Relaxed structures: Fr2TeS2

Films of Fr2TeS2 with (110) faces were cut to different thicknesses. Each has the bulk's composition, and bare surfaces. Indices refer to the conventional cell of the ordered crystal (Cmc21). The in-plane lattice was held at the bulk's, and all atoms relaxed.

Fr2TeS2 (Cmc21), relaxed in PBEsol (VASP):
{"group": "Cmc2_1", "cell": {"a": 7.674, "b": 11.59, "c": 8.03}, "sites": [["Fr", "4a", 0, 0.069, 0.9997], ["Fr", "4a", 0, 0.4028, 0.8075], ["S", "8b", 0.2407, 0.3276, 0.1688], ["Te", "4a", 0, 0.2771, 0.3516]]}

Fr2TeS2 (Cmc21), relaxed in r2SCAN (VASP):
{"group": "Cmc2_1", "cell": {"a": 7.951, "b": 11.709, "c": 8.413}, "sites": [["Fr", "4a", 0, 0.0673, 0.001], ["Fr", "4a", 0, 0.396, 0.8047], ["S", "8b", 0.2331, 0.3345, 0.1741], ["Te", "4a", 0, 0.2826, 0.3423]]}

The (110) surface of Fr2TeS2 (Cmc21), 6.4 Å film, relaxed in HSE06 (VASP):
10
Lattice="7.082 0 0 0 8.4862 0 0 0 18.5165" pbc="T T F"
Fr 0.41 0.102 6.13
S 3.91 0.967 6.502
Te 2.777 2.718 7.651
S 0.182 6.143 8.631
Fr 3.692 7.012 9.076
Fr 6.157 2.768 9.441
S 2.585 1.9 9.886
Te 7.072 6.961 10.865
S 5.938 5.21 12.015
Fr 2.357 4.345 12.386

The (110) surface of Fr2TeS2 (Cmc21), 6.4 Å film, relaxed in PBEsol (VASP):
10
Lattice="6.9504 0 0 0 8.0297 0 0 0 18.5165" pbc="T T F"
Fr 0.468 0.13 6.409
S 3.936 1.187 6.641
Te 2.58 2.731 7.902
S 0.519 5.461 8.608
Fr 3.835 6.521 8.886
Fr 5.831 2.506 9.63
S 2.197 1.446 9.909
Te 0.135 6.745 10.615
S 5.73 5.202 11.875
Fr 2.248 4.145 12.108

The (110) surface of Fr2TeS2 (Cmc21), 6.4 Å film, relaxed in r2SCAN (VASP):
10
Lattice="7.0748 0 0 0 8.4108 0 0 0 18.5165" pbc="T T F"
Fr 0.469 0.122 6.235
S 4.005 1.114 6.561
Te 2.733 2.763 7.749
S 0.323 5.932 8.618
Fr 3.774 6.859 8.989
Fr 6.065 2.653 9.527
S 2.441 1.727 9.898
Te 0.031 6.968 10.767
S 5.834 5.319 11.955
Fr 2.295 4.328 12.281

The (110) surface of Fr2TeS2 (Cmc21), 12.8 Å film, relaxed in HSE06 (VASP):
20
Lattice="7.082 0 0 0 8.4862 0 0 0 24.9148" pbc="T T F"
Fr 0.636 0.084 6.291
S 4.201 1.02 6.315
Te 3.008 2.655 7.554
Fr 4.039 6.717 8.524
S 0.591 5.895 8.708
S 2.551 1.547 9.622
Fr 6.147 2.704 9.719
Te 0.065 7.277 10.586
S 5.62 5.856 11.767
Fr 2.083 4.369 12.043
Fr 3.45 0.125 12.872
S 6.996 1.613 13.148
Te 5.469 3.034 14.329
Fr 6.469 6.947 15.196
S 2.982 5.79 15.293
S 4.943 1.652 16.207
Fr 1.494 2.474 16.391
Te 2.526 6.898 17.361
Fr 4.897 4.327 18.624
S 1.333 5.263 18.6

The (110) surface of Fr2TeS2 (Cmc21), 12.8 Å film, relaxed in PBEsol (VASP):
20
Lattice="6.9504 0 0 0 8.0297 0 0 0 24.9148" pbc="T T F"
Fr 0.487 0.077 6.534
S 4.017 1.186 6.572
Te 2.649 2.651 7.882
Fr 3.936 6.395 8.663
S 0.593 5.478 8.825
S 2.182 1.268 9.806
Fr 5.825 2.553 9.809
Te 0.059 6.952 10.686
S 5.498 5.447 11.882
Fr 2.026 4.067 11.976
Fr 3.405 0.052 12.939
S 6.883 1.433 13.033
Te 5.372 2.937 14.229
S 3.249 5.282 15.109
Fr 6.557 6.568 15.106
S 4.837 1.464 16.089
Fr 1.495 2.38 16.252
Te 2.782 6.666 17.033
S 1.414 5.201 18.343
Fr 4.944 4.092 18.38

The (110) surface of Fr2TeS2 (Cmc21), 12.8 Å film, relaxed in r2SCAN (VASP):
20
Lattice="7.0748 0 0 0 8.4108 0 0 0 24.9148" pbc="T T F"
Fr 0.59 0.09 6.414
S 4.21 1.175 6.435
Te 2.878 2.71 7.688
Fr 4.012 6.683 8.546
S 0.593 5.778 8.748
S 2.406 1.447 9.681
Fr 6.049 2.657 9.758
Te 0.05 7.203 10.617
S 5.584 5.759 11.799
Fr 2.097 4.285 12.001
Fr 3.431 0.079 12.914
S 7.018 1.554 13.116
Te 5.478 2.998 14.298
S 3.122 5.653 15.234
Fr 6.554 6.862 15.156
S 4.935 1.573 16.167
Fr 1.516 2.477 16.368
Te 2.65 6.915 17.227
Fr 4.938 4.295 18.501
S 1.318 5.38 18.48

The (110) surface of Fr2TeS2 (Cmc21), 19.2 Å film, relaxed in HSE06 (VASP):
30
Lattice="7.082 0 0 0 8.4862 0 0 0 31.3131" pbc="T T F"
Fr 0.771 0.057 6.215
S 4.333 1.013 6.239
Te 3.122 2.63 7.485
Fr 4.172 6.688 8.405
S 0.735 5.842 8.602
S 2.671 1.5 9.542
Fr 6.274 2.653 9.61
Te 0.187 7.222 10.474
S 5.713 5.803 11.619
Fr 2.24 4.323 11.933
Fr 3.548 0.092 12.789
S 0.066 1.572 13.01
Te 5.622 2.963 14.216
Fr 6.676 6.89 14.942
S 3.213 5.817 15.225
S 5.088 1.574 16.088
Fr 1.625 2.647 16.371
Te 2.678 7.206 17.097
S 1.153 5.815 18.303
Fr 4.752 4.336 18.524
Fr 6.061 0.08 19.38
S 2.588 1.56 19.694
Te 1.031 2.979 20.839
Fr 2.026 6.896 21.703
S 5.63 5.744 21.771
S 0.483 1.599 22.711
Fr 4.128 2.445 22.908
Te 5.178 6.873 23.828
Fr 0.447 4.3 25.098
S 3.968 5.256 25.074

The (110) surface of Fr2TeS2 (Cmc21), 19.2 Å film, relaxed in PBEsol (VASP):
30
Lattice="6.9504 0 0 0 8.0297 0 0 0 31.3131" pbc="T T F"
Fr 0.482 0.059 6.535
S 4.009 1.166 6.563
Te 2.65 2.633 7.882
Fr 3.947 6.375 8.655
S 0.617 5.452 8.819
S 2.197 1.261 9.814
Fr 5.841 2.536 9.784
Te 0.068 6.925 10.674
S 5.498 5.414 11.856
Fr 2.051 4.057 12.016
Fr 3.407 0.025 12.938
S 6.898 1.409 12.988
Te 5.396 2.868 14.221
Fr 6.615 6.521 15.017
S 3.277 5.402 15.236
S 4.869 1.387 16.077
Fr 1.532 2.506 16.296
Te 2.751 6.883 17.092
S 1.248 5.424 18.325
Fr 4.74 4.04 18.375
Fr 6.095 0.042 19.297
S 2.648 1.4 19.457
Te 1.128 2.91 20.639
S 5.95 5.276 21.499
Fr 2.305 6.551 21.529
S 0.579 1.438 22.494
Fr 4.199 2.36 22.658
Te 5.497 6.648 23.431
Fr 0.713 4.074 24.778
S 4.137 5.181 24.75

The (110) surface of Fr2TeS2 (Cmc21), 19.2 Å film, relaxed in r2SCAN (VASP):
30
Lattice="7.0748 0 0 0 8.4108 0 0 0 31.3131" pbc="T T F"
Fr 0.647 0.062 6.321
S 4.251 1.149 6.334
Te 2.934 2.684 7.602
Fr 4.078 6.656 8.445
S 0.671 5.748 8.658
S 2.483 1.429 9.604
Fr 6.122 2.63 9.653
Te 0.11 7.168 10.521
S 5.628 5.723 11.68
Fr 2.174 4.264 11.944
Fr 3.486 0.063 12.835
S 0.017 1.524 12.995
Te 5.57 2.938 14.218
Fr 6.682 6.82 14.958
S 3.249 5.719 15.222
S 5.043 1.513 16.091
Fr 1.61 2.615 16.355
Te 2.722 7.144 17.095
S 1.201 5.729 18.318
Fr 4.806 4.269 18.478
Fr 6.118 0.058 19.369
S 2.664 1.517 19.633
Te 1.107 2.963 20.792
S 5.809 5.634 21.709
Fr 2.17 6.835 21.66
S 0.546 1.542 22.655
Fr 4.214 2.451 22.868
Te 5.358 6.89 23.711
Fr 0.57 4.268 24.992
S 4.041 5.354 24.979
